Relaxed structures from a DFT study of an O vacancy near the interface of amorphous Al2O3 on amorphous InGaZn4O7

They can include metastable forms and reference structures, such as a clean host or a free molecule. Learned potentials proposed many of the starting structures, and made any amorphous part.

A reaction's end (Al52Ga11H2In11O154Zn44, charge +2), relaxed in r2SCAN:
274
Lattice="11 0 0 0 11 0 0 0 25.5228" pbc="T T T"
O 2.18 0.325 0.034
Al 3.621 1.355 0.069
Zn 3.57 4.385 0.061
Zn 0.55 1.319 0.227
O 5.521 3.885 0.174
O 8.571 7.755 0.185
Al 10.689 4.569 0.366
Zn 2.257 6.975 0.406
Zn 10.524 7.903 0.442
Zn 5.099 8.646 0.404
Ga 6.647 0.502 0.519
O 7.005 9.732 0.598
In 7.572 5.815 0.672
O 3.219 8.848 0.808
Zn 8.624 2.309 1.425
O 6.027 7.196 1.437
O 2.998 5.591 1.452
O 3.954 1.887 1.723
O 10.421 1.556 1.851
O 6.877 1.369 2.128
O 7.765 3.984 2.072
O 0.887 7.602 2.087
In 7.754 8.448 2.135
O 10.854 4.464 2.159
In 5.71 3.191 2.271
Zn 4.476 6.513 2.376
Zn 1.356 5.693 2.581
O 8.717 6.602 2.578
Zn 2.376 8.892 2.641
Zn 10.716 10.892 2.797
O 9.549 9.357 2.973
Ga 3.06 0.949 3.059
O 1.678 10.676 3.055
Zn 0.339 2.769 3.178
O 4.897 4.872 3.319
Zn 10.489 7.667 3.508
In 8.954 4.813 3.641
O 3.815 7.899 3.62
O 6.965 9.574 3.675
Zn 6.333 0.596 3.835
O 2.16 2.414 3.837
O 4.417 10.965 3.813
O 5.454 2.488 4.408
O 1.961 5.454 4.445
Zn 5.255 8.973 4.441
In 3.451 3.843 4.634
Ga 8.67 10.008 4.617
O 10.209 3.364 4.726
O 10.311 0.16 4.805
Zn 5.756 5.772 4.819
O 0.962 8.382 4.821
O 9.962 6.321 5.048
Zn 2.632 7.281 5.063
Zn 1.092 10.337 5.139
O 7.573 5.013 5.276
O 7.683 0.436 5.354
O 6.38 7.393 5.571
Zn 4.353 0.586 5.674
In 0.387 4.838 5.743
O 8.939 8.656 5.848
Zn 9.435 1.578 5.884
Ga 8.155 6.867 5.911
O 4.654 4.676 6.074
O 2.49 0.272 6.155
In 6.461 3.259 6.159
O 5.045 9.774 6.221
In 10.803 7.992 6.564
O 1.833 3.581 6.667
O 3.306 7.711 6.812
Zn 1.489 1.669 6.881
Zn 6.667 10.773 6.897
O 5.446 1.461 7.077
O 8.209 2.468 7.125
Zn 5.385 8.137 7.22
Zn 2.912 9.613 7.343
O 0.588 6.193 7.416
O 0.861 9.487 7.479
O 10.734 1.484 7.585
O 8.709 6.856 7.746
Zn 4.676 5.123 7.941
O 6.232 4.024 8.213
Zn 2.356 6.819 8.189
O 6.793 9.595 8.422
Zn 9.699 2.865 8.484
Ga 1.957 3.815 8.516
O 5.589 6.753 8.538
Zn 4.218 1.189 8.551
Zn 0.104 10.841 8.603
Zn 6.95 2.289 8.711
Zn 7.285 5.632 8.778
Zn 10.226 5.742 8.866
O 3.865 10.309 8.923
O 2.607 2.158 8.987
O 3.105 5.123 9.094
In 8.371 8.471 9.172
O 8.783 4.474 9.263
O 0.375 4.033 9.393
O 9.559 10.124 9.671
O 2.378 7.73 9.838
O 5.685 1.365 9.938
Zn 5.704 10.212 10.028
O 8.547 2.034 10.054
O 10.368 7.142 10.224
O 1.164 10.978 10.27
Zn 5.543 7.303 10.379
O 7.526 7.052 10.457
Ga 8.535 0.337 10.729
In 2.853 9.626 10.668
Ga 1.026 7.293 10.946
In 2.139 1.703 11.009
Ga 8.39 3.715 10.955
Zn 3.499 5.146 11.044
O 4.762 8.858 11.226
Zn 0.344 4.391 11.336
O 7.208 10.272 11.299
Ga 5.432 2.426 11.387
O 6.606 3.868 11.363
Zn 10.795 10.018 11.382
O 3.765 3.257 11.661
O 9.543 4.908 11.813
Zn 8.969 6.909 11.784
O 3.433 0.318 11.879
O 4.889 6.15 11.921
O 1.666 5.783 11.957
O 1.165 8.793 12.011
O 0.674 2.659 12.134
O 9.66 0.364 12.195
Zn 6.394 5.295 12.726
O 9.412 8.544 12.785
Zn 4.778 7.896 12.937
O 8.47 2.749 13.049
Zn 7.82 9.639 13.016
O 5.638 1.555 13.113
Ga 10.155 1.903 13.082
Al 4.074 0.574 13.477
O 7.936 6.143 13.639
Zn 4.172 3.441 13.731
Zn 9.174 4.703 13.739
Al 2.036 6.128 13.718
Zn 0.101 8.595 13.674
O 3.065 7.549 13.822
Ga 7.009 2.378 14.141
O 6.329 8.334 14.105
Zn 1.49 2.732 14.171
O 3.19 1.827 14.259
O 6.064 4.059 14.302
O 0.208 1.203 14.355
O 10.628 3.751 14.385
O 2.638 4.594 14.371
O 4.192 10.018 14.409
O 0.549 6.738 14.505
O 7.215 10.65 14.601
Al 7.517 7.293 14.945
O 1.258 9.638 14.864
Al 2.849 8.877 14.953
Al 5.794 9.773 15.258
Al 0.364 0.009 15.553
O 7.749 1.907 15.789
O 9.034 7.873 15.823
Al 10.584 6.929 15.929
O 9.698 10.447 15.95
Al 8.111 0.211 15.982
Al 5.862 4.76 16.044
O 4.284 5.704 16.038
Al 10.729 3.82 16.109
O 4.627 3.236 16.23
Al 3.131 4.264 16.184
O 6.806 6.362 16.239
O 1.492 3.325 16.286
O 9.854 5.415 16.398
O 5.339 0.153 16.574
O 3.049 8.209 16.571
O 6.383 8.893 16.704
O 7.313 4.129 16.995
Al 9.67 9.072 17.041
O 0.854 0.591 17.054
O 0.214 8.159 17.095
Al 4.856 1.761 17.165
O 9.839 2.898 17.243
Al 8.441 5.346 17.538
Al 3.613 6.51 17.512
Al 1.593 2.024 17.552
Al 7.939 2.528 17.551
H 1.035 5.574 17.615
O 7.75 0.003 17.729
Al 6.438 7.473 17.833
O 3.266 1.534 17.934
O 2.974 4.795 17.895
Al 1.83 8.573 17.874
H 0.417 5.701 18.004
Al 6.089 10.248 18.005
O 6.182 2.3 18.256
O 5.095 6.494 18.479
O 7.813 6.635 18.57
O 2.476 7.191 18.691
O 9.449 9.456 18.728
O 2.19 10.021 18.782
O 1.091 2.973 18.941
O 8.781 1.921 19.104
Al 10.193 3.087 19.117
O 9.175 4.597 19.064
O 5.95 8.808 19.082
Al 3.311 0.31 19.229
O 5.075 0.127 19.329
Al 8.938 0.168 19.294
Al 2.511 4.209 19.513
Al 5.763 3.101 19.753
O 3.956 3.148 20.074
O 6.5 4.69 20.08
O 1.15 5.304 20.125
O 0.73 8.412 20.1
Al 9.998 8.504 20.097
Al 8.217 5.623 20.179
Al 5.228 5.916 20.154
O 10.666 0.271 20.265
Al 2.049 6.968 20.394
Al 1.169 10.148 20.418
O 9.356 6.987 20.493
Al 5.033 8.645 20.604
O 7.732 10.814 20.573
O 3.582 5.592 20.655
O 2.442 0.406 20.768
Al 6.082 0.358 20.897
O 10.522 3.04 20.951
O 3.303 8.346 21.01
O 5.878 2.078 21.172
O 5.869 7.17 21.22
Al 0.582 4.346 21.459
Al 10.733 1.437 21.687
O 9.52 9.194 21.661
O 5.286 9.989 21.681
Al 4.21 2.656 21.852
O 8.392 5.54 22.045
O 2.22 3.737 22.051
O 1.841 6.65 22.179
Al 9.035 7.289 22.224
Al 8.391 10.481 22.25
O 0.951 10.058 22.346
O 9.222 1.129 22.527
Al 3.297 5.344 22.548
Al 2.347 0.311 22.575
O 3.946 1.151 22.758
O 4.722 4.1 22.813
Al 2.977 8.082 22.794
O 1.064 1.611 22.935
O 6.827 0.326 23.008
O 10.803 4.796 22.994
O 7.639 7.943 23.028
Al 5.98 7.229 23.123
O 4.217 6.837 23.185
O 10.447 7.496 23.297
O 7.554 3.378 23.405
Al 8.963 4.566 23.364
Al 10.62 9.318 23.393
Al 5.063 10.572 23.411
O 3.248 9.857 23.514
Al 7.894 1.661 23.566
Al 0.827 6.354 23.695
Al 1.65 3.253 23.798
O 8.966 9.955 23.913
Al 6.043 4.216 24.009
O 2.28 5.08 24.103
O 5.755 8.874 24.113
O 6.545 5.878 24.223
O 1.942 7.867 24.267
Al 7.708 8.895 24.579
O 3.04 2.732 24.759
Al 2.125 9.58 25.049
O 5.047 0.421 25.1
O 0.406 3.147 25.131
O 9.08 4.72 25.145
O 0.301 9.555 25.1
O 8.022 1.474 25.29
O 0.346 6.138 25.453

A reaction's end (Al52Ga11H2In11O154Zn44, charge +2), relaxed in r2SCAN:
274
Lattice="11 0 0 0 11 0 0 0 25.5228" pbc="T T T"
O 2.179 0.328 0.021
Al 3.623 1.357 0.064
Zn 3.573 4.394 0.062
Zn 0.552 1.328 0.22
O 5.529 3.905 0.174
O 8.559 7.75 0.18
Al 10.681 4.576 0.371
Zn 2.247 6.975 0.4
Zn 10.512 7.905 0.448
Zn 5.09 8.645 0.402
Ga 6.643 0.499 0.522
O 6.994 9.727 0.599
In 7.557 5.81 0.67
O 3.209 8.847 0.804
Zn 8.621 2.305 1.42
O 6.018 7.195 1.435
O 2.993 5.597 1.452
O 3.959 1.884 1.719
O 10.42 1.555 1.846
O 6.879 1.365 2.128
O 7.765 3.98 2.071
O 0.88 7.602 2.09
In 7.748 8.445 2.135
O 10.849 4.469 2.163
In 5.712 3.19 2.273
Zn 4.47 6.513 2.379
Zn 1.354 5.695 2.586
O 8.711 6.601 2.577
Zn 2.369 8.89 2.64
Zn 10.711 10.891 2.796
O 9.545 9.355 2.973
Ga 3.06 0.948 3.055
O 1.676 10.677 3.052
Zn 0.338 2.768 3.176
O 4.894 4.872 3.319
Zn 10.486 7.665 3.512
In 8.955 4.811 3.639
O 3.811 7.9 3.62
O 6.962 9.57 3.678
Zn 6.333 0.595 3.838
O 2.161 2.415 3.83
O 4.416 10.965 3.811
O 5.46 2.489 4.403
O 1.962 5.451 4.448
Zn 5.252 8.971 4.443
In 3.451 3.84 4.636
Ga 8.668 10.003 4.621
O 10.21 3.36 4.725
O 10.309 0.156 4.805
Zn 5.757 5.769 4.82
O 0.961 8.38 4.824
O 9.963 6.317 5.049
Zn 2.631 7.279 5.065
Zn 1.09 10.334 5.139
O 7.574 5.009 5.273
O 7.681 0.431 5.357
O 6.38 7.389 5.576
Zn 4.346 0.582 5.672
In 0.388 4.83 5.745
Zn 9.436 1.572 5.89
Ga 8.156 6.858 5.914
O 8.94 8.65 5.853
O 4.657 4.671 6.075
O 2.485 0.266 6.158
In 6.463 3.255 6.16
O 5.034 9.77 6.223
In 10.807 7.985 6.57
O 1.836 3.572 6.669
O 3.309 7.703 6.814
Zn 1.485 1.66 6.891
Zn 6.657 10.773 6.897
O 5.44 1.46 7.067
O 8.214 2.47 7.127
Zn 5.388 8.133 7.224
Zn 2.918 9.607 7.347
O 0.59 6.181 7.419
O 0.865 9.479 7.485
O 10.731 1.473 7.593
O 8.712 6.843 7.748
Zn 4.684 5.125 7.94
O 6.239 4.025 8.211
Zn 2.361 6.807 8.19
O 6.78 9.585 8.415
Zn 4.221 1.191 8.547
Zn 9.702 2.86 8.496
Ga 1.968 3.809 8.517
O 5.592 6.751 8.548
Zn 0.102 10.828 8.612
Zn 6.966 2.301 8.723
Zn 7.293 5.619 8.801
Zn 10.23 5.729 8.873
O 3.868 10.31 8.931
O 2.605 2.146 8.988
O 3.118 5.112 9.101
In 8.364 8.466 9.154
O 8.793 4.465 9.295
O 0.387 4.014 9.398
O 9.552 10.109 9.666
O 2.396 7.728 9.831
O 5.682 1.377 9.927
Zn 5.7 10.218 10.021
O 8.552 2.029 10.055
O 10.395 7.134 10.22
O 1.153 10.961 10.285
Zn 5.545 7.302 10.387
O 7.531 7.054 10.456
Ga 8.55 0.332 10.733
In 2.848 9.625 10.671
Ga 1.05 7.284 10.946
In 2.13 1.691 11.005
Ga 8.415 3.693 11.001
Zn 3.524 5.138 11.057
O 4.758 8.856 11.242
Zn 0.37 4.379 11.332
O 7.188 10.308 11.296
Ga 5.44 2.431 11.38
O 6.617 3.87 11.362
Zn 10.78 9.962 11.395
O 3.773 3.248 11.674
O 9.579 4.913 11.822
Zn 8.991 6.911 11.764
O 3.426 0.32 11.89
O 1.707 5.767 11.935
O 4.91 6.153 11.952
O 1.207 8.766 12.033
O 9.697 0.376 12.174
O 0.706 2.662 12.178
Zn 6.435 5.29 12.726
O 9.402 8.606 12.679
Zn 4.802 7.909 12.942
O 8.496 2.748 13.008
Zn 7.78 9.624 12.999
O 5.652 1.558 13.101
Ga 10.168 1.896 13.092
Al 4.1 0.564 13.473
O 7.963 6.141 13.635
Zn 4.185 3.418 13.744
Al 1.96 6.091 13.713
Zn 0.033 8.579 13.672
Zn 9.299 4.806 13.763
O 3.136 7.421 13.99
Ga 7.054 2.356 14.111
O 6.38 8.342 14.099
Zn 1.514 2.661 14.188
O 3.242 1.796 14.322
O 6.085 4.038 14.308
O 2.636 4.561 14.345
O 0.389 6.726 14.276
O 0.192 1.182 14.388
O 10.631 3.744 14.449
O 4.216 9.986 14.383
O 7.216 10.687 14.579
O 1.265 9.607 14.833
Al 7.573 7.275 14.964
Al 2.864 8.887 14.974
H 4.04 6.392 15.209
Al 5.824 9.782 15.251
Al 0.345 10.951 15.556
O 7.78 1.909 15.775
O 9.103 7.715 15.85
O 9.678 10.372 15.933
Al 8.122 0.2 15.98
Al 5.959 4.709 16.043
O 4.181 5.799 15.977
Al 0.019 6.782 16.018
O 6.624 6.397 16.148
Al 10.783 3.791 16.172
Al 2.986 4.302 16.189
O 1.51 3.224 16.295
O 4.61 3.369 16.273
H 1.572 6.029 16.286
O 5.342 0.183 16.559
O 10.117 5.402 16.638
O 3.129 8.306 16.62
O 6.463 8.932 16.693
O 7.455 4.181 16.954
Al 9.676 8.954 16.997
O 0.867 0.512 17.058
Al 4.849 1.81 17.132
O 0.295 8.223 17.082
O 9.856 2.868 17.283
Al 7.967 2.518 17.546
Al 1.592 1.95 17.574
Al 8.627 5.317 17.628
Al 3.479 6.532 17.556
O 7.743 0.072 17.733
Al 6.408 7.454 17.778
O 3.283 1.531 17.932
O 3.003 4.792 17.91
Al 1.86 8.659 17.878
Al 6.094 10.273 18
O 6.182 2.375 18.207
O 5.039 6.483 18.419
O 7.789 6.596 18.506
O 2.388 7.229 18.703
O 9.431 9.441 18.681
O 2.227 10.055 18.842
O 1.1 2.943 18.941
O 5.885 8.802 19.035
O 8.768 1.925 19.138
Al 10.2 3.062 19.16
O 9.185 4.577 19.169
O 5.112 0.166 19.34
Al 8.935 0.162 19.274
Al 3.347 0.352 19.274
Al 2.499 4.204 19.51
Al 5.757 3.109 19.741
O 3.949 3.131 20.078
O 6.47 4.708 20.071
O 1.119 5.296 20.099
Al 5.192 5.93 20.113
O 0.702 8.433 20.141
Al 9.972 8.534 20.084
Al 8.168 5.633 20.198
O 10.667 0.265 20.26
Al 1.985 6.977 20.396
Al 1.177 10.16 20.441
O 9.271 7.036 20.47
O 3.558 5.589 20.636
Al 5.007 8.656 20.585
O 7.74 10.793 20.567
O 2.443 0.441 20.799
Al 6.107 0.365 20.922
O 10.546 3.016 20.976
O 3.279 8.351 21.007
O 5.895 2.093 21.166
O 5.849 7.176 21.186
Al 0.576 4.352 21.46
Al 10.746 1.414 21.706
O 9.526 9.205 21.671
O 5.274 9.991 21.671
Al 4.226 2.655 21.853
O 2.211 3.75 22.052
O 8.389 5.555 22.051
O 1.823 6.642 22.174
Al 9.023 7.307 22.216
Al 8.391 10.479 22.25
O 0.938 10.092 22.364
O 9.224 1.122 22.533
Al 3.287 5.343 22.536
Al 2.35 0.33 22.601
O 3.96 1.157 22.771
O 4.718 4.105 22.809
Al 2.969 8.082 22.787
O 6.82 0.335 22.98
O 1.068 1.622 22.965
O 10.795 4.804 22.993
O 7.622 7.961 23.009
Al 5.969 7.234 23.102
O 4.209 6.839 23.166
O 10.436 7.5 23.292
O 7.552 3.385 23.401
Al 8.96 4.577 23.366
Al 10.609 9.323 23.397
Al 5.055 10.57 23.407
O 3.243 9.859 23.511
Al 7.891 1.666 23.559
Al 0.814 6.357 23.693
Al 1.65 3.266 23.804
O 8.952 9.956 23.92
Al 6.04 4.226 24.003
O 2.279 5.089 24.104
O 5.744 8.877 24.109
O 6.539 5.89 24.208
O 1.934 7.871 24.257
Al 7.695 8.89 24.577
O 3.043 2.742 24.763
Al 2.117 9.58 25.046
O 5.047 0.42 25.096
O 0.407 3.16 25.138
O 9.073 4.723 25.147
O 0.293 9.553 25.105
O 8.009 1.474 25.282
O 0.337 6.144 25.452

A reaction's end (Al52Ga11H2In11O154Zn44, charge +2), relaxed in r2SCAN:
274
Lattice="11 0 0 0 11 0 0 0 25.5228" pbc="T T T"
O 2.183 0.319 0.022
Al 3.622 1.352 0.064
Zn 3.564 4.379 0.062
Zn 0.552 1.316 0.217
O 5.516 3.881 0.18
O 8.567 7.751 0.192
Al 10.69 4.565 0.366
Zn 2.259 6.967 0.395
Zn 10.522 7.898 0.444
Zn 5.095 8.644 0.413
Ga 6.645 0.5 0.524
O 7.002 9.73 0.605
In 7.569 5.814 0.681
O 3.213 8.839 0.806
Zn 8.623 2.311 1.425
O 6.024 7.195 1.446
O 2.995 5.588 1.452
O 3.947 1.888 1.72
O 10.422 1.555 1.845
O 6.874 1.37 2.131
O 7.76 3.981 2.078
O 0.881 7.599 2.089
In 7.751 8.446 2.141
O 10.852 4.46 2.159
In 5.705 3.188 2.274
Zn 4.47 6.51 2.377
Zn 1.352 5.693 2.579
O 8.712 6.6 2.584
Zn 2.367 8.889 2.636
Zn 10.713 10.891 2.793
O 9.545 9.358 2.974
Ga 3.056 0.947 3.057
O 1.675 10.675 3.052
Zn 0.337 2.767 3.177
O 4.895 4.87 3.322
Zn 10.486 7.666 3.509
In 8.951 4.81 3.643
O 3.81 7.899 3.616
O 6.962 9.573 3.68
Zn 6.332 0.59 3.833
O 2.157 2.413 3.839
O 4.416 10.963 3.805
O 5.441 2.483 4.415
O 1.958 5.454 4.443
Zn 5.244 8.979 4.438
In 3.447 3.844 4.636
Ga 8.669 10.011 4.618
O 10.208 3.364 4.727
O 10.309 0.163 4.802
Zn 5.753 5.775 4.82
O 0.958 8.382 4.819
O 9.957 6.321 5.049
Zn 2.627 7.282 5.059
Zn 1.088 10.337 5.144
O 7.569 5.011 5.277
O 7.68 0.439 5.352
O 6.379 7.396 5.57
Zn 4.356 0.603 5.664
In 0.385 4.841 5.743
O 8.938 8.659 5.849
Zn 9.431 1.582 5.88
Ga 8.155 6.869 5.907
O 2.493 0.283 6.144
O 4.652 4.678 6.075
In 6.456 3.262 6.161
O 5.032 9.781 6.217
In 10.803 7.998 6.566
O 1.833 3.59 6.669
O 3.308 7.713 6.804
Zn 1.487 1.679 6.86
Zn 6.657 10.778 6.893
O 5.443 1.466 7.082
O 8.203 2.466 7.127
Zn 5.386 8.142 7.217
Zn 2.926 9.621 7.33
O 0.587 6.198 7.413
O 0.867 9.503 7.46
O 10.736 1.494 7.573
O 8.706 6.858 7.742
Zn 4.673 5.127 7.942
O 6.229 4.027 8.216
Zn 2.362 6.817 8.179
O 6.777 9.593 8.412
Zn 9.699 2.868 8.477
Ga 1.955 3.815 8.521
O 5.585 6.758 8.537
Zn 4.213 1.199 8.556
Zn 0.114 10.853 8.591
Zn 6.944 2.291 8.711
Zn 7.281 5.639 8.768
Zn 10.228 5.748 8.864
O 3.86 10.318 8.921
O 2.603 2.162 8.996
O 3.104 5.125 9.095
O 8.783 4.48 9.245
In 8.354 8.47 9.16
O 0.373 4.035 9.397
O 9.547 10.126 9.634
O 2.379 7.735 9.821
O 5.684 1.376 9.942
Zn 5.688 10.214 10.022
O 8.555 2.041 10.056
O 10.373 7.144 10.223
O 1.149 10.986 10.27
Zn 5.542 7.303 10.382
O 7.526 7.05 10.453
Ga 8.524 0.332 10.7
In 2.844 9.632 10.664
Ga 8.388 3.733 10.933
Ga 1.036 7.285 10.934
In 2.131 1.707 11.018
Zn 3.508 5.147 11.046
O 4.753 8.857 11.223
Zn 0.34 4.391 11.34
Zn 10.767 9.966 11.33
O 7.198 10.275 11.279
Ga 5.428 2.433 11.395
O 6.617 3.864 11.381
O 3.761 3.263 11.662
O 9.537 4.908 11.806
Zn 8.969 6.915 11.786
O 3.438 0.326 11.868
O 1.673 5.777 11.944
O 4.896 6.153 11.928
O 1.174 8.794 11.986
O 0.644 2.651 12.145
O 9.652 0.325 12.169
Zn 6.402 5.3 12.739
O 9.41 8.575 12.742
Zn 4.774 7.904 12.94
Ga 10.136 1.845 13.039
Zn 7.802 9.647 13.006
O 5.628 1.578 13.128
O 8.501 2.757 13.1
Al 4.061 0.596 13.473
O 7.949 6.149 13.645
Zn 0.096 8.639 13.646
Zn 9.191 4.698 13.735
Al 2.021 6.141 13.705
Zn 4.163 3.453 13.752
O 3.058 7.563 13.828
O 6.348 8.366 14.08
O 3.141 1.842 14.228
Ga 7.012 2.385 14.161
Zn 1.45 2.79 14.173
O 6.072 4.069 14.312
O 0.109 1.307 14.438
O 2.632 4.612 14.383
O 0.512 6.806 14.427
O 4.202 10.043 14.398
O 10.713 3.948 14.456
O 7.217 10.685 14.592
O 1.265 9.707 14.81
Al 7.51 7.304 14.943
Al 2.848 8.917 14.939
Al 5.803 9.792 15.254
Al 0.345 0.036 15.553
O 7.742 1.918 15.819
O 9.043 7.84 15.83
Al 10.632 6.966 15.918
O 9.687 10.443 15.943
Al 8.104 0.219 15.994
Al 5.881 4.785 16.051
O 4.261 5.685 16.069
O 4.647 3.225 16.222
Al 10.799 3.865 16.17
Al 3.142 4.243 16.22
H 1.613 6.151 16.249
O 6.709 6.415 16.197
O 1.53 3.3 16.325
O 5.355 0.159 16.579
O 3.078 8.279 16.561
O 10.101 5.484 16.66
O 6.418 8.909 16.693
H 1.46 5.906 16.944
O 7.397 4.2 16.981
Al 9.664 9.071 17.041
O 0.856 0.576 17.065
O 0.241 8.226 17.06
Al 4.878 1.763 17.177
O 9.84 2.963 17.266
Al 7.961 2.567 17.549
Al 3.612 6.472 17.545
Al 1.613 1.996 17.577
Al 8.593 5.309 17.645
O 7.761 10.99 17.741
Al 6.448 7.453 17.803
Al 1.857 8.609 17.843
O 3.288 1.522 17.948
O 3.014 4.742 17.955
Al 6.105 10.239 18.004
O 6.204 2.346 18.25
O 5.094 6.506 18.497
O 7.826 6.61 18.551
O 2.422 7.176 18.651
O 9.457 9.443 18.734
O 2.208 10.02 18.805
O 1.096 2.935 18.968
O 8.802 1.904 19.09
O 5.958 8.799 19.072
Al 10.208 3.066 19.155
O 9.17 4.562 19.182
O 5.104 0.137 19.333
Al 8.946 0.155 19.293
Al 3.336 0.306 19.251
Al 2.512 4.181 19.557
Al 5.772 3.098 19.766
O 3.968 3.115 20.112
O 6.486 4.692 20.103
O 1.123 5.297 20.093
O 0.726 8.405 20.124
Al 9.996 8.499 20.109
Al 8.181 5.627 20.223
Al 5.214 5.913 20.163
O 10.676 0.262 20.276
Al 2.017 6.96 20.371
Al 1.178 10.14 20.428
O 9.322 6.996 20.509
Al 5.042 8.635 20.594
O 7.75 10.804 20.583
O 3.568 5.575 20.652
O 2.458 0.395 20.785
Al 6.104 0.344 20.905
O 10.528 3.025 20.981
O 3.307 8.327 20.989
O 5.918 2.069 21.182
O 5.873 7.162 21.222
Al 0.558 4.368 21.456
Al 10.745 1.422 21.704
O 9.53 9.193 21.679
O 5.292 9.976 21.678
Al 4.263 2.629 21.869
O 2.188 3.759 22.042
O 8.37 5.552 22.077
O 1.827 6.641 22.165
Al 9.027 7.295 22.242
Al 8.4 10.476 22.262
O 0.956 10.056 22.36
O 9.23 1.122 22.542
Al 3.283 5.334 22.541
Al 2.358 0.305 22.586
O 3.966 1.136 22.77
O 4.719 4.091 22.82
Al 2.971 8.072 22.776
O 1.08 1.603 22.947
O 6.832 0.315 23.011
O 10.785 4.812 22.994
O 7.629 7.954 23.035
Al 5.974 7.227 23.128
O 4.21 6.828 23.173
O 10.441 7.496 23.312
O 7.55 3.376 23.414
Al 8.957 4.567 23.377
Al 10.622 9.316 23.402
Al 5.067 10.557 23.414
O 3.254 9.845 23.508
Al 7.895 1.657 23.569
Al 0.821 6.352 23.693
Al 1.65 3.251 23.789
O 8.969 9.952 23.928
Al 6.04 4.217 24.018
O 2.277 5.078 24.103
O 5.747 8.869 24.123
O 6.534 5.881 24.235
O 1.941 7.861 24.256
Al 7.705 8.895 24.589
O 3.041 2.729 24.751
Al 2.127 9.571 25.042
O 5.047 0.413 25.104
O 0.404 3.146 25.123
O 0.304 9.548 25.108
O 9.076 4.715 25.157
O 8.019 1.472 25.293
O 0.347 6.134 25.455
